Relaxed structures: MoO3 on InSe

In the stack, the two sheets are strained by up to about 3% to share a cell.

The stack (In24Mo24O72Se24), relaxed in r2SCAN+rVV10:
144
Lattice="12.1038 0 0 -4.2167 13.9435 0 0 0 28.6218" pbc="T T F"
Se 2.008 1.161 7.007
Se 6.041 1.16 7.008
Se 10.078 1.161 7.01
Se -0.054 4.647 7.009
Se 3.98 4.645 7.009
Se 8.016 4.644 7.008
Se -2.117 8.134 7.007
Se 1.915 8.134 7.012
Se 5.954 8.132 7.012
Se -0.149 11.62 7.007
Se 3.888 11.621 7.013
Se 7.925 11.621 7.007
In 4.027 0.001 8.277
In 8.064 0.004 8.277
In 12.1 0.003 8.28
In 1.966 3.486 8.279
In 6.002 3.484 8.274
In 10.037 3.486 8.278
In -0.099 6.971 8.276
In 3.937 6.972 8.268
In 7.977 6.97 8.271
In -2.161 10.457 8.275
In 1.87 10.462 8.271
In 5.912 10.462 8.271
In 4.027 0.008 11.071
In 8.063 0.008 11.072
In 12.099 0.003 11.078
In 1.965 3.486 11.075
In 6.008 3.487 11.068
In 10.042 3.482 11.073
In -0.102 6.967 11.068
In 3.937 6.971 11.056
In 7.986 6.966 11.061
In -2.162 10.458 11.069
In 1.863 10.466 11.058
In 5.913 10.464 11.062
Se 2.008 1.164 12.344
Se 6.039 1.162 12.335
Se 10.078 1.156 12.344
Se 8.026 4.642 12.326
Se -0.048 4.651 12.342
Se 3.989 4.656 12.316
Se -2.116 8.131 12.331
Se 1.918 8.145 12.298
Se 5.957 8.123 12.289
Se -0.156 11.624 12.326
Se 3.877 11.611 12.305
Se 7.919 11.611 12.333
O 4.122 0.415 15.314
O 7.816 1.584 15.318
O -0.612 2.741 15.317
O 3.057 3.892 15.325
O 6.741 5.077 15.322
O -1.668 6.226 15.315
O 2.026 7.367 15.336
O 5.698 8.572 15.342
O -2.726 9.727 15.318
O 0.98 10.864 15.324
O 4.669 12.05 15.337
O -3.775 13.213 15.319
Mo 4.005 0.382 16.985
Mo 7.689 1.546 16.987
Mo -0.733 2.706 16.987
Mo 2.947 3.865 16.995
Mo 6.631 5.03 16.993
Mo -1.789 6.192 16.986
Mo 1.893 7.351 17.005
Mo 5.576 8.517 17.011
Mo -2.842 9.68 16.988
Mo 0.843 10.839 16.993
Mo 4.527 12.005 17.004
Mo -3.895 13.166 16.989
O 6.021 1.019 17.225
O 9.703 2.181 17.229
O 1.279 3.341 17.238
O 4.963 4.503 17.233
O 8.648 5.665 17.228
O 0.224 6.827 17.235
O 3.909 7.989 17.241
O 7.596 9.152 17.234
O -0.826 10.314 17.227
O 2.857 11.477 17.23
O 6.543 12.639 17.234
O -1.879 13.8 17.23
O 0.05 1.043 17.554
O 3.734 2.202 17.554
O 7.417 3.366 17.553
O -1.006 4.528 17.552
O 2.679 5.687 17.562
O 6.364 6.85 17.561
O -2.059 8.013 17.55
O 1.624 9.175 17.559
O 5.309 10.339 17.567
O -3.112 11.5 17.553
O 0.571 12.662 17.552
O 4.254 13.827 17.559
O 4.244 0.457 19.409
O 7.928 1.62 19.409
O -0.492 2.782 19.408
O 3.19 3.942 19.411
O 6.874 5.104 19.41
O -1.547 6.268 19.407
O 2.136 7.429 19.41
O 5.821 8.591 19.41
O -2.6 9.754 19.407
O 1.082 10.915 19.408
O 4.766 12.078 19.409
O -3.654 13.24 19.407
O 10.387 0.485 19.726
O 1.967 1.646 19.724
O 5.649 2.807 19.725
O 9.333 3.97 19.727
O 0.913 5.132 19.724
O 4.595 6.293 19.726
O 8.279 7.456 19.727
O -0.141 8.618 19.725
O 3.54 9.78 19.726
O 7.225 10.942 19.727
O -1.195 12.103 19.724
O 2.486 13.265 19.725
Mo 0.306 1.122 19.969
Mo 3.988 2.281 19.971
Mo 7.672 3.444 19.97
Mo -0.749 4.607 19.969
Mo 2.934 5.767 19.972
Mo 6.618 6.929 19.971
Mo -1.803 8.093 19.969
Mo 1.879 9.255 19.971
Mo 5.563 10.417 19.971
Mo -2.856 11.579 19.968
Mo 0.825 12.741 19.97
Mo 4.509 13.904 19.97
O 0.181 1.082 21.635
O 3.861 2.244 21.637
O 7.542 3.404 21.636
O -0.873 4.567 21.635
O 2.807 5.73 21.637
O 6.487 6.89 21.637
O -1.927 8.053 21.635
O 1.752 9.216 21.637
O 5.433 10.377 21.637
O -2.981 11.539 21.635
O 0.698 12.702 21.636
O 4.379 13.862 21.636
